Relaxed structures from a DFT study of an O vacancy near the interface of SiO2 on Si(110)

They can include metastable forms and reference structures, such as a clean host or a free molecule. Learned potentials proposed many of the starting structures, and made any amorphous part.

A periodic cell (H12O145Si304, charge +2), relaxed in HSE06:
461
Lattice="10.8886 11.5491 0 -10.8886 11.5491 0 -0.1241 0.8352 31.0585" pbc="T T T"
Si 1.551 4.108 0.532
Si -9.358 11.872 0.64
Si 1.521 11.876 0.635
Si 7.948 13.722 0.639
Si 1.542 15.644 0.555
Si -2.918 6.088 0.653
Si 2.881 6.063 0.694
Si 1.447 7.912 0.693
Si -8.142 9.874 0.742
Si 2.737 9.877 0.732
Si -2.944 13.726 0.65
Si -2.913 17.642 0.667
Si 2.875 17.599 0.702
Si 1.456 19.459 0.71
Si -2.818 9.941 0.819
Si 8.087 9.944 0.827
Si 6.645 11.775 0.849
Si -7.963 13.759 0.787
Si 2.935 13.754 0.781
Si -4.189 8.041 0.869
Si 6.711 8.05 0.884
Si -4.249 11.779 0.851
Si -4.201 15.695 0.875
Si 6.688 15.689 0.864
Si -1.37 2.207 2.444
Si 0.04 4.124 2.425
Si 0.04 15.669 2.448
Si 0.023 0.303 2.503
Si -1.358 6.046 2.457
Si 0.024 11.853 2.506
Si -1.371 13.755 2.454
Si -1.354 17.593 2.472
Si 0.002 7.963 2.565
Si -1.335 9.915 2.625
Si 0.005 19.512 2.575
Si -1.332 21.463 2.638
Si 4.083 6.051 2.714
Si -6.877 9.888 2.722
Si 4.006 9.89 2.715
Si 4.082 17.592 2.715
Si -5.496 7.996 2.785
Si 5.394 8.003 2.793
Si -5.531 11.807 2.779
Si 5.36 11.804 2.777
Si -6.815 13.766 2.803
Si 4.071 13.76 2.803
Si -5.476 15.681 2.804
Si 5.413 15.673 2.795
Si 1.296 4.131 4.468
Si -2.692 6.044 4.461
Si 1.306 7.967 4.541
Si -9.585 11.834 4.512
Si 1.301 11.833 4.517
Si -2.696 13.749 4.464
Si 8.194 13.748 4.455
Si 1.296 15.677 4.485
Si -2.692 17.595 4.474
Si 1.308 19.514 4.549
Si 2.661 6.047 4.568
Si -4.049 7.971 4.605
Si 6.838 7.973 4.615
Si -8.247 9.899 4.596
Si -2.698 9.902 4.559
Si 2.642 9.9 4.595
Si 8.189 9.902 4.568
Si -4.059 11.822 4.586
Si 6.829 11.822 4.587
Si -8.246 13.759 4.62
Si 2.642 13.756 4.623
Si -4.042 15.675 4.617
Si 6.847 15.673 4.607
Si 2.66 17.594 4.568
Si -1.383 2.195 6.419
Si -0.034 4.125 6.418
Si -1.385 6.049 6.427
Si -1.385 13.744 6.43
Si -0.036 15.674 6.432
Si -1.387 17.598 6.441
Si -0.031 0.274 6.456
Si 4.062 6.042 6.472
Si -5.46 7.968 6.491
Si -0.03 7.967 6.476
Si 5.427 7.968 6.502
Si -6.826 9.897 6.478
Si -1.376 9.895 6.493
Si 4.061 9.898 6.48
Si -5.461 11.825 6.481
Si -0.031 11.823 6.461
Si 5.427 11.825 6.482
Si -6.826 13.752 6.494
Si 4.062 13.751 6.495
Si -5.454 15.671 6.5
Si 5.435 15.67 6.49
Si 4.063 17.59 6.464
Si -0.031 19.516 6.482
Si -1.377 21.445 6.499
Si 1.34 4.12 8.346
Si -2.759 6.046 8.35
Si 8.134 13.743 8.347
Si 2.706 6.04 8.397
Si -4.118 7.969 8.418
Si 1.349 7.966 8.39
Si 6.769 7.968 8.43
Si -8.183 9.893 8.404
Si -2.757 9.892 8.397
Si 2.706 9.893 8.408
Si 8.128 9.892 8.403
Si -9.543 11.819 8.375
Si -4.113 11.819 8.403
Si 1.345 11.819 8.38
Si 6.773 11.819 8.404
Si -8.188 13.745 8.404
Si -2.754 13.743 8.361
Si 2.7 13.746 8.406
Si -4.112 15.668 8.421
Si 1.338 15.669 8.358
Si 6.777 15.668 8.407
Si -2.759 17.595 8.368
Si 2.704 17.591 8.385
Si 1.347 19.516 8.393
Si -1.389 2.189 10.265
Si -0.034 4.119 10.261
Si -1.389 6.047 10.263
Si 4.055 6.04 10.333
Si -5.475 7.968 10.343
Si -0.02 7.963 10.31
Si -6.834 9.89 10.336
Si -1.38 9.886 10.304
Si 4.054 9.889 10.343
Si -5.476 11.814 10.321
Si -0.028 11.813 10.3
Si 5.409 11.814 10.322
Si -6.837 13.739 10.327
Si -1.388 13.739 10.283
Si 4.051 13.741 10.326
Si -5.476 15.664 10.338
Si -0.034 15.669 10.279
Si 5.411 15.665 10.321
Si -1.391 17.596 10.286
Si 4.056 17.592 10.31
Si -0.024 19.515 10.314
Si -1.386 21.435 10.31
Si -0.031 23.361 10.292
Si 5.413 7.965 10.357
Si 1.321 4.12 12.189
Si -2.752 6.045 12.183
Si 1.331 7.961 12.25
Si -2.734 9.884 12.226
Si 8.144 9.882 12.232
Si -9.572 11.802 12.227
Si -4.101 11.801 12.225
Si 1.322 11.803 12.235
Si 6.78 11.799 12.228
Si -8.222 13.734 12.226
Si -2.752 13.735 12.21
Si 2.666 13.736 12.227
Si 8.131 13.733 12.184
Si -4.107 15.665 12.248
Si 1.32 15.671 12.207
Si 6.781 15.664 12.226
Si -2.751 17.592 12.214
Si 2.685 17.592 12.218
Si 2.69 6.037 12.253
Si -4.108 7.974 12.264
Si 6.775 7.968 12.283
Si -8.204 9.89 12.256
Si 2.688 9.885 12.267
Si 1.325 19.515 12.252
Si -1.382 2.177 14.083
Si -0.042 4.112 14.099
Si -1.4 6.049 14.096
Si -5.477 11.811 14.131
Si 5.399 11.801 14.135
Si -6.826 13.72 14.113
Si -1.374 13.73 14.115
Si 4.054 13.716 14.115
Si 5.39 15.648 14.127
Si -0.036 15.662 14.132
Si -1.403 17.594 14.137
Si 4.071 17.606 14.116
Si -0.047 23.345 14.15
Si 4.066 6.049 14.177
Si -5.488 7.985 14.189
Si -0.024 7.957 14.18
Si 5.4 7.972 14.216
Si -6.86 9.894 14.198
Si -1.39 9.875 14.159
Si 4.025 9.883 14.216
Si -0.03 11.803 14.165
Si -5.487 15.649 14.16
Si -0.036 19.509 14.185
Si -1.414 21.415 14.17
Si 1.451 4.092 15.919
Si -2.854 6.044 15.937
Si -2.823 9.891 16.028
Si 8.038 9.864 16.049
Si -4.106 11.843 16.035
Si 6.757 11.821 16.044
Si -8.132 13.701 16.044
Si 8.163 13.722 15.992
Si 1.451 15.641 15.96
Si 6.759 15.627 16.026
Si -2.83 17.585 16.012
Si 2.708 17.601 16.013
Si 2.709 6.043 16.101
Si 1.296 7.95 16.148
Si -8.24 9.883 16.139
Si -9.575 11.835 16.076
Si 1.319 11.832 16.104
Si -2.682 13.738 16.056
Si 2.762 13.698 16.059
Si -4.109 15.624 16.063
Si 1.29 19.495 16.143
Si 6.654 7.943 16.219
Si -4.202 7.981 16.169
Si 2.66 9.881 16.169
Si -1.427 5.939 17.739
Si 0.093 4.167 17.754
Si -1.397 17.466 17.832
Si -1.308 2.305 17.873
Si -1.488 9.958 17.927
Si 0.175 15.731 17.869
Si 4.026 17.516 17.944
Si -1.483 21.489 17.924
Si -0.237 7.952 17.965
Si -5.45 11.779 17.956
Si -0.054 11.808 18.038
Si 5.445 11.764 17.994
Si -6.782 13.707 17.983
Si 4.114 13.704 17.998
Si -1.251 13.869 17.96
Si -5.426 15.617 18.019
Si 5.441 15.636 17.983
Si -0.215 19.494 17.997
Si -0.078 23.361 17.985
Si 3.986 5.891 18.093
Si -5.622 7.927 18.134
Si -6.912 9.959 18.105
Si 5.228 7.888 18.213
Si 3.971 9.945 18.159
O -2.317 5.511 19.07
O 8.594 14.304 19.124
O 0.855 4.296 19.233
H -7.673 13.702 19.184
H 3.215 13.719 19.189
O -2.236 14.303 19.23
O -2.283 17.04 19.18
O -2.38 10.085 19.325
O 8.547 10.082 19.333
O -4.494 11.711 19.306
O 6.413 11.67 19.33
O 0.996 15.882 19.311
O 3.092 17.487 19.298
O -10.074 11.61 19.371
O 0.832 11.584 19.412
O -4.511 15.623 19.414
O 6.361 15.666 19.363
O 3.117 5.627 19.496
O -7.781 10.291 19.496
O 3.112 10.275 19.541
O -4.847 7.697 19.596
O 6.099 7.685 19.624
Si -2.943 4.14 19.656
Si -2.93 15.671 19.74
Si 1.736 5.217 20.207
Si 0.245 7.909 20.242
Si -3.487 10.84 20.201
Si 7.455 10.844 20.23
Si 1.917 16.877 20.202
Si -9.153 10.642 20.268
Si 1.748 10.63 20.345
Si 0.286 19.459 20.278
O 0.99 6.536 20.735
O 1.05 9.227 20.73
O 1.05 20.823 20.747
O 1.052 18.114 20.787
H -1.071 7.94 20.903
H -1.029 19.482 20.946
Si -4.836 8.224 21.111
Si 6.149 8.211 21.14
O -4.255 9.735 21.094
O 6.74 9.712 21.142
O -2.595 4.168 21.218
O 8.136 11.911 21.242
O -2.825 11.903 21.25
O -2.711 15.695 21.344
O 2.54 16.075 21.449
O 1.975 4.291 21.556
O 1.936 11.402 21.744
O -8.951 11.495 21.662
O -6.318 8.297 21.78
O 4.669 8.274 21.807
O -3.991 7.261 22.123
O -3.89 18.762 22.132
O 3.022 13.634 22.316
O 4.978 15.403 22.32
Si 3.37 15.199 22.49
Si -2.213 4.725 22.65
O -7.717 13.637 22.554
O -1.746 6.273 22.731
Si -3.185 12.366 22.728
Si 7.878 12.404 22.746
Si -2.044 16.161 22.711
Si 2.186 3.363 22.795
O -4.362 13.563 22.754
O -1.673 17.72 22.809
Si -8.744 12.42 22.91
Si 2.064 12.491 22.92
O 6.824 13.603 22.872
O 0.93 2.188 23.233
O -0.934 3.891 23.204
O -0.802 15.28 23.178
Si -2.838 7.344 23.273
O 9.335 12.842 23.347
Si -2.757 18.835 23.301
Si -6.498 8.39 23.383
Si 4.505 8.416 23.408
O -2.538 8.937 23.436
O 0.658 13.143 23.412
Si 6.128 14.966 23.378
O -3.547 4.483 23.543
O -1.948 12.97 23.526
O -2.401 20.406 23.482
O -3.905 11.227 23.563
O 7.276 11.218 23.616
O -7.743 9.344 23.746
Si -4.508 14.818 23.664
O 3.259 9.328 23.807
O -3.34 15.842 23.759
Si -0.662 2.482 23.901
O 4.177 6.932 24.01
O -5.14 9.009 24.032
O 5.885 9.026 24.015
Si -0.658 13.853 23.951
O 2.985 15.572 24.026
O 4.078 18.469 23.988
O 2.579 4.123 24.141
Si 7.325 9.745 24.223
Si -3.722 9.763 24.198
O 2.7 11.807 24.245
O -8.54 11.72 24.311
O -5.793 15.033 24.499
H 0.432 9.215 24.64
O 0.826 10.086 24.638
O 0.671 21.419 24.695
O -3.046 6.902 24.834
Si -8.643 10.149 24.815
Si 2.419 10.306 24.787
O 5.392 14.828 24.819
O -3.031 18.376 24.848
H 0.247 20.571 24.839
Si 3.934 15.342 25.327
Si -7.187 15.44 25.3
O -0.732 2.615 25.499
Si 3.6 6.803 25.52
O -0.786 14.115 25.543
Si 3.62 18.26 25.533
O 2.002 7.063 25.603
O -3.342 9.987 25.744
O 2.021 18.518 25.669
O 7.643 9.918 25.791
O -0.593 7.189 25.919
O -0.574 18.736 25.931
O 3.926 5.288 26.033
O -1.807 4.92 26.098
Si -2.075 6.519 26.08
O -1.771 16.457 26.147
O 4.037 16.791 26.051
Si -2.049 18.05 26.108
O -7.577 14.217 26.239
O -8.054 9.987 26.305
O 2.903 10.075 26.317
H -4.258 12.299 26.301
H 6.743 12.264 26.264
O 3.293 14.241 26.296
O -6.499 7.86 26.354
O 4.385 7.892 26.384
Si -1.397 3.494 26.732
Si 0.818 7.086 26.713
Si -4.147 10.925 26.805
Si 6.823 10.906 26.802
Si -1.397 15.006 26.76
Si 0.825 18.58 26.755
O -5.617 10.319 26.972
O 5.353 10.307 26.979
Si -6.816 9.269 27.083
Si 4.106 9.326 27.099
O -2.753 7.057 27.433
O -2.751 14.386 27.408
O 8.188 14.369 27.409
O -2.737 18.611 27.445
O 0.954 5.776 27.615
O -9.466 12.852 27.568
O 1.405 12.858 27.592
O 1.013 8.328 27.701
Si -8.191 13.823 27.705
Si 2.686 13.83 27.728
O 0.874 17.286 27.676
O 1.029 19.837 27.725
O -0.337 3.621 27.937
O -0.374 15.112 28
O -3.392 10.909 28.221
O 7.531 10.909 28.246
O 2.245 3.656 28.403
O -1 12.045 28.363
O 9.921 12.039 28.372
O -1.195 9.45 28.517
O 2.212 15.184 28.483
O -1.167 20.996 28.526
Si 0.869 4.492 28.568
O -7.017 8.878 28.632
O 3.891 8.926 28.646
O 3.786 13.044 28.612
O -7.079 13.051 28.574
Si 0.826 15.996 28.624
O -3.487 4.957 28.68
O -3.497 16.527 28.697
Si -3.469 6.553 28.792
Si -10.29 12.12 28.763
Si 0.566 12.135 28.769
Si -3.419 14.935 28.794
Si 7.484 14.913 28.78
Si -3.462 18.123 28.806
O -4.981 7.127 28.865
Si 0.364 9.201 28.881
O 1.126 10.626 28.936
Si -1.945 10.833 28.897
Si 8.975 10.83 28.916
O -4.939 14.419 28.858
O 5.969 14.384 28.856
O -4.972 18.707 28.868
Si 0.388 20.736 28.889
O 1.162 22.16 28.914
Si -6.119 7.979 29.65
Si 4.779 8.01 29.655
Si -6.059 13.625 29.698
Si 4.835 13.613 29.702
O 0.645 4.874 30.112
O -2.596 6.977 30.096
O -2.574 14.496 30.108
O 8.331 14.49 30.101
O -2.59 18.541 30.11
O -10.132 12.887 30.174
O 0.703 12.889 30.193
O 0.593 16.4 30.164
O 0.487 8.523 30.333
O 0.5 20.081 30.349
O 3.772 7.019 30.441
O 3.765 18.546 30.448
O -2.056 10.911 30.494
O 8.873 10.909 30.515
O -5.355 8.985 30.647
H 3.556 10.712 30.65
O -5.34 12.467 30.553
O 5.55 12.451 30.56
O 5.544 9 30.665
H -7.326 10.708 30.656
O -6.904 14.582 30.682
O 4.019 14.584 30.702
H -5.281 16.582 30.797
H 5.613 16.578 30.783

A periodic cell (H12O145Si304, charge +1, net moment 1 μB), relaxed in HSE06:
461
Lattice="10.8886 11.5491 0 -10.8886 11.5491 0 -0.1241 0.8352 31.0585" pbc="T T T"
Si 1.543 4.104 0.534
Si 1.539 15.64 0.547
Si -9.361 11.868 0.644
Si 1.521 11.874 0.631
Si 7.949 13.721 0.635
Si -2.919 6.088 0.652
Si 2.879 6.057 0.695
Si 1.448 7.907 0.688
Si -8.144 9.871 0.742
Si 2.737 9.874 0.73
Si -2.949 13.722 0.655
Si -2.917 17.642 0.668
Si 2.874 17.595 0.695
Si 1.454 19.456 0.705
Si -2.82 9.939 0.812
Si 8.083 9.941 0.825
Si 6.645 11.774 0.846
Si -7.968 13.756 0.792
Si 2.935 13.752 0.778
Si -4.193 8.04 0.867
Si 6.705 8.047 0.884
Si -4.254 11.775 0.852
Si -4.203 15.694 0.877
Si 6.688 15.688 0.863
Si -1.372 2.205 2.444
Si 0.038 4.122 2.429
Si 0.04 15.666 2.444
Si 0.021 0.3 2.506
Si -1.359 6.045 2.458
Si 0.023 11.852 2.504
Si -1.374 13.753 2.456
Si -1.356 17.591 2.471
Si 0.002 7.963 2.561
Si -1.337 9.913 2.62
Si 0.004 19.51 2.573
Si -1.334 21.46 2.637
Si 4.08 6.048 2.716
Si -6.88 9.886 2.723
Si 4.004 9.889 2.714
Si 4.079 17.59 2.71
Si -5.498 7.994 2.785
Si 5.391 8.001 2.794
Si -5.534 11.804 2.782
Si 5.36 11.803 2.775
Si -6.819 13.764 2.807
Si 4.07 13.758 2.801
Si -5.478 15.678 2.806
Si 5.412 15.672 2.793
Si 1.294 4.129 4.471
Si -2.692 6.043 4.461
Si 1.305 7.966 4.539
Si -9.587 11.832 4.515
Si 1.3 11.831 4.515
Si -2.697 13.748 4.465
Si 8.192 13.747 4.454
Si 1.295 15.676 4.482
Si -2.693 17.593 4.472
Si 1.306 19.513 4.547
Si 2.659 6.046 4.57
Si -4.05 7.971 4.604
Si 6.836 7.971 4.615
Si -8.248 9.898 4.597
Si -2.699 9.901 4.557
Si 2.642 9.899 4.594
Si 8.188 9.9 4.567
Si -4.06 11.821 4.587
Si 6.828 11.821 4.585
Si -8.248 13.758 4.624
Si 2.642 13.755 4.621
Si -4.044 15.673 4.617
Si 6.846 15.672 4.605
Si 2.66 17.592 4.565
Si -1.384 2.195 6.42
Si -0.035 4.125 6.42
Si -1.386 6.049 6.427
Si -1.385 13.744 6.43
Si -0.036 15.673 6.43
Si -1.387 17.597 6.439
Si -0.032 0.273 6.457
Si 4.061 6.041 6.473
Si -5.46 7.968 6.491
Si -0.03 7.967 6.475
Si 5.426 7.968 6.502
Si -6.827 9.897 6.478
Si -1.377 9.895 6.492
Si 4.06 9.897 6.479
Si -5.461 11.824 6.482
Si -0.031 11.822 6.459
Si 5.427 11.824 6.481
Si -6.827 13.751 6.497
Si 4.061 13.75 6.494
Si -5.455 15.671 6.501
Si 5.435 15.67 6.489
Si 4.063 17.59 6.462
Si -0.032 19.515 6.481
Si -1.378 21.444 6.498
Si 1.339 4.12 8.348
Si 8.134 13.743 8.348
Si -2.758 6.047 8.351
Si 2.705 6.041 8.398
Si -4.118 7.969 8.418
Si 1.349 7.966 8.389
Si 6.769 7.967 8.43
Si -8.183 9.893 8.404
Si -2.757 9.892 8.398
Si 2.707 9.893 8.408
Si 8.128 9.891 8.402
Si -9.544 11.819 8.376
Si -4.114 11.819 8.404
Si 1.345 11.819 8.379
Si 6.773 11.819 8.403
Si -8.188 13.745 8.406
Si -2.754 13.744 8.359
Si 2.701 13.746 8.404
Si -4.113 15.668 8.421
Si 1.338 15.669 8.356
Si 6.777 15.668 8.407
Si -2.759 17.595 8.365
Si 2.705 17.591 8.383
Si 1.347 19.516 8.392
Si -1.388 2.19 10.266
Si -0.033 4.12 10.264
Si -1.389 6.048 10.264
Si 4.055 6.041 10.334
Si -5.474 7.969 10.344
Si -0.019 7.965 10.311
Si -6.834 9.891 10.336
Si -1.38 9.887 10.305
Si 4.054 9.889 10.343
Si -10.919 11.813 10.294
Si -5.475 11.815 10.321
Si -0.027 11.813 10.299
Si 5.411 11.815 10.322
Si -6.837 13.739 10.329
Si -1.387 13.74 10.279
Si 4.051 13.741 10.325
Si -5.476 15.664 10.338
Si -0.032 15.67 10.276
Si 5.412 15.666 10.321
Si -1.39 17.596 10.28
Si 4.057 17.593 10.308
Si -0.023 19.516 10.313
Si -1.386 21.436 10.309
Si 5.413 7.966 10.358
Si 1.322 4.122 12.192
Si -2.75 6.047 12.184
Si -2.732 9.886 12.229
Si 8.146 9.883 12.232
Si -9.571 11.804 12.228
Si -4.1 11.802 12.225
Si 1.323 11.804 12.234
Si 6.781 11.8 12.229
Si -8.221 13.736 12.228
Si -2.751 13.736 12.204
Si 2.668 13.736 12.226
Si 8.133 13.734 12.186
Si -4.107 15.666 12.247
Si 1.322 15.672 12.204
Si 6.782 15.666 12.226
Si -2.75 17.594 12.205
Si 2.687 17.594 12.217
Si 2.691 6.039 12.254
Si -4.106 7.977 12.266
Si 1.331 7.963 12.251
Si 6.776 7.97 12.283
Si -8.202 9.891 12.258
Si 2.689 9.887 12.268
Si 1.326 19.517 12.25
Si -1.38 2.18 14.086
Si -0.039 4.115 14.104
Si -1.398 6.052 14.097
Si -5.476 11.813 14.131
Si 5.401 11.803 14.135
Si -6.825 13.722 14.114
Si -1.373 13.73 14.106
Si 4.057 13.717 14.114
Si -0.035 15.663 14.127
Si 5.392 15.65 14.127
Si -1.4 17.597 14.124
Si 4.073 17.609 14.114
Si 4.067 6.051 14.177
Si -5.485 7.988 14.192
Si -0.022 7.961 14.183
Si 5.402 7.974 14.217
Si -6.859 9.896 14.201
Si -1.39 9.878 14.165
Si 4.026 9.885 14.218
Si -0.028 11.804 14.164
Si -5.485 15.651 14.16
Si -0.033 19.511 14.183
Si -1.412 21.417 14.171
Si -0.045 23.347 14.152
Si 1.456 4.095 15.924
Si -2.851 6.048 15.939
Si -2.821 9.895 16.037
Si 8.039 9.866 16.048
Si -4.108 11.845 16.035
Si 6.76 11.823 16.044
Si -8.126 13.705 16.049
Si -2.68 13.738 16.043
Si 8.166 13.725 15.995
Si 1.455 15.643 15.952
Si 6.763 15.631 16.025
Si -2.828 17.587 15.992
Si 2.709 17.604 16.009
Si 2.713 6.048 16.103
Si -8.236 9.887 16.143
Si -9.571 11.84 16.078
Si 1.319 11.834 16.104
Si 2.764 13.699 16.057
Si -4.106 15.626 16.061
Si 1.292 19.5 16.142
Si 6.656 7.945 16.219
Si -4.202 7.985 16.175
Si 1.297 7.953 16.152
Si 2.662 9.885 16.173
Si -1.421 5.943 17.74
Si 0.1 4.172 17.762
Si -1.393 17.469 17.807
Si -1.305 2.311 17.878
Si -1.493 9.963 17.944
Si -1.249 13.872 17.945
Si 0.179 15.732 17.86
Si 4.027 17.518 17.94
Si -1.482 21.49 17.924
Si -0.237 7.957 17.97
Si -5.443 11.783 17.965
Si -0.054 11.81 18.04
Si 5.449 11.768 17.996
Si -6.774 13.712 17.989
Si 4.118 13.707 17.995
Si -5.416 15.623 18.025
Si 5.444 15.64 17.981
Si -0.213 19.494 17.993
Si -0.079 23.363 17.985
Si 3.993 5.895 18.093
Si -5.625 7.93 18.141
Si -6.912 9.966 18.115
Si 5.232 7.893 18.22
Si 3.974 9.951 18.166
O -2.318 5.518 19.065
O 8.598 14.314 19.128
O -2.3 17.05 19.129
O 0.861 4.298 19.238
H -7.674 13.709 19.181
H 3.217 13.724 19.185
O -2.252 14.308 19.185
O -2.377 10.092 19.338
O 8.55 10.087 19.331
O -4.479 11.711 19.298
O 6.423 11.679 19.326
O 1.003 15.88 19.298
O 3.095 17.482 19.292
O -10.077 11.609 19.368
O 0.838 11.587 19.407
O -4.502 15.634 19.409
O 6.364 15.67 19.36
O 3.116 5.636 19.486
O -7.788 10.297 19.5
O 3.116 10.289 19.546
O -4.859 7.684 19.601
O 6.104 7.698 19.624
Si -2.942 4.15 19.66
Si -2.917 15.68 19.733
Si 1.747 5.214 20.218
Si 0.252 7.908 20.248
Si 7.46 10.849 20.234
Si -3.479 10.859 20.227
Si 1.92 16.87 20.199
Si -9.162 10.642 20.275
Si 0.282 19.449 20.277
Si 1.749 10.638 20.352
O 0.996 6.535 20.737
O 1.058 9.228 20.722
O 1.042 20.817 20.736
O 1.06 18.11 20.779
H -1.064 7.94 20.906
H -1.033 19.465 20.939
Si -4.848 8.228 21.114
Si 6.155 8.213 21.148
O -4.27 9.734 21.079
O 6.739 9.72 21.139
O -2.596 4.186 21.22
O 8.143 11.918 21.241
O -2.828 11.902 21.273
O -2.614 15.714 21.299
O 2.552 16.065 21.438
O 1.994 4.291 21.556
O -8.984 11.486 21.671
O -6.332 8.299 21.777
O 4.673 8.28 21.808
O 1.923 11.408 21.75
O -4.005 7.265 22.128
O -3.881 18.772 22.13
O 3.015 13.627 22.326
O 4.982 15.383 22.318
O -7.708 13.609 22.52
Si 3.37 15.188 22.49
Si -2.216 4.744 22.656
O -1.759 6.295 22.735
Si -3.253 12.45 22.731
O -4.356 13.629 22.658
Si -2.092 16.144 22.747
Si 2.257 3.369 22.797
Si 7.904 12.407 22.752
O -1.666 17.71 22.824
Si -8.752 12.425 22.909
Si 2.039 12.495 22.935
O 6.842 13.601 22.885
O 0.952 2.211 23.239
O -0.934 3.912 23.205
O -0.824 15.274 23.204
Si -2.852 7.371 23.279
O 9.363 12.859 23.331
Si -4.765 15.079 23.258
Si -2.75 18.813 23.307
Si -6.506 8.399 23.381
Si 4.51 8.414 23.411
O -2.563 8.964 23.426
O 0.648 13.152 23.428
Si 6.134 14.962 23.381
O -3.551 4.491 23.543
O -3.967 11.264 23.537
O -1.945 12.918 23.526
O -2.395 20.392 23.484
O 7.318 11.215 23.624
O -7.762 9.341 23.743
O -3.388 15.845 23.699
O 3.26 9.328 23.798
Si -0.637 2.503 23.892
O 4.186 6.934 24.012
O -5.152 9.02 24.027
O 5.885 9.044 24.012
Si -0.7 13.84 23.952
O 2.993 15.579 24.022
O 4.074 18.476 23.988
O 2.665 4.109 24.136
Si 7.339 9.735 24.222
Si -3.747 9.817 24.172
O -8.563 11.719 24.31
O 2.688 11.802 24.252
H 0.438 9.193 24.633
O 0.828 10.066 24.646
O -5.697 14.922 24.595
O 0.66 21.41 24.713
O -3.04 6.919 24.84
Si -8.654 10.152 24.815
Si 2.419 10.296 24.785
O 5.395 14.827 24.821
H 0.245 20.556 24.838
O -3.039 18.389 24.863
Si 3.936 15.346 25.324
Si -7.068 15.393 25.288
O -0.729 2.627 25.492
Si 3.623 6.763 25.524
Si 3.618 18.263 25.531
O 2.021 7.033 25.613
O -0.793 14.089 25.556
O -3.359 10.024 25.721
O 2.018 18.514 25.672
O 7.645 9.911 25.795
O -0.578 7.186 25.922
O -0.579 18.726 25.94
O 3.963 5.263 26.034
O 4.04 16.794 26.05
O -1.811 4.927 26.098
Si -2.066 6.529 26.078
Si -2.058 18.036 26.108
O -1.775 16.45 26.163
O -8.055 9.988 26.302
O 2.912 10.064 26.314
H 6.724 12.25 26.26
H -4.281 12.331 26.334
O -7.599 14.227 26.255
O 3.294 14.246 26.296
O -6.501 7.86 26.358
O 4.391 7.872 26.39
Si -1.394 3.501 26.724
Si 0.835 7.079 26.714
Si -4.156 10.95 26.797
Si 6.818 10.894 26.801
Si -1.41 14.989 26.752
Si 0.82 18.575 26.756
O -5.616 10.317 26.987
O 5.357 10.284 26.999
Si -6.816 9.273 27.079
Si 4.106 9.303 27.096
O -2.742 7.061 27.437
O -2.747 14.371 27.435
O 8.189 14.374 27.404
O -2.735 18.603 27.454
O 0.949 5.785 27.643
O -9.47 12.857 27.582
O 1.412 12.851 27.593
O 1.026 8.33 27.694
Si -8.193 13.834 27.706
Si 2.686 13.83 27.724
O 0.883 17.288 27.688
O 1.026 19.835 27.725
O -0.343 3.627 27.939
O -0.375 15.105 27.993
O -3.389 10.894 28.213
O 7.53 10.914 28.246
O 2.234 3.65 28.441
O -0.997 12.037 28.365
O 9.918 12.039 28.377
O -1.187 9.442 28.517
O 2.21 15.178 28.488
O -1.17 20.996 28.527
Si 0.862 4.49 28.578
O -7.022 8.874 28.632
O 3.883 8.911 28.648
O 3.79 13.047 28.609
O -7.092 13.055 28.592
Si 0.819 15.987 28.617
O -3.483 4.96 28.687
O -3.49 16.522 28.731
Si -3.463 6.557 28.79
Si -10.292 12.121 28.767
Si 0.568 12.131 28.767
Si -3.415 14.928 28.804
Si 7.489 14.915 28.775
Si -3.458 18.117 28.811
O -4.977 7.129 28.867
Si 0.372 9.196 28.874
O 1.131 10.623 28.943
Si -1.945 10.824 28.887
Si 8.973 10.83 28.914
O -4.937 14.42 28.887
O 5.974 14.388 28.858
O -4.968 18.701 28.881
Si 0.386 20.735 28.885
O 1.158 22.16 28.921
Si -6.121 7.979 29.644
Si 4.776 8.002 29.656
Si -6.065 13.623 29.706
Si 4.838 13.614 29.698
O 0.624 4.869 30.126
O -2.594 6.979 30.099
O -2.569 14.488 30.123
O 8.334 14.49 30.1
O -2.588 18.547 30.118
O -10.147 12.879 30.187
O 0.703 12.886 30.192
O 0.586 16.389 30.163
O 0.494 8.516 30.328
O 0.496 20.079 30.348
O 3.773 7.009 30.448
O 3.768 18.542 30.447
O -2.059 10.9 30.489
O 8.869 10.904 30.515
O -5.361 8.982 30.649
O -5.353 12.459 30.564
O 5.551 12.451 30.558
O 5.533 8.996 30.67
H -7.328 10.705 30.658
H 3.558 10.711 30.651
O -6.898 14.581 30.703
O 4.024 14.582 30.704
H -5.288 16.582 30.805
H 5.612 16.578 30.784
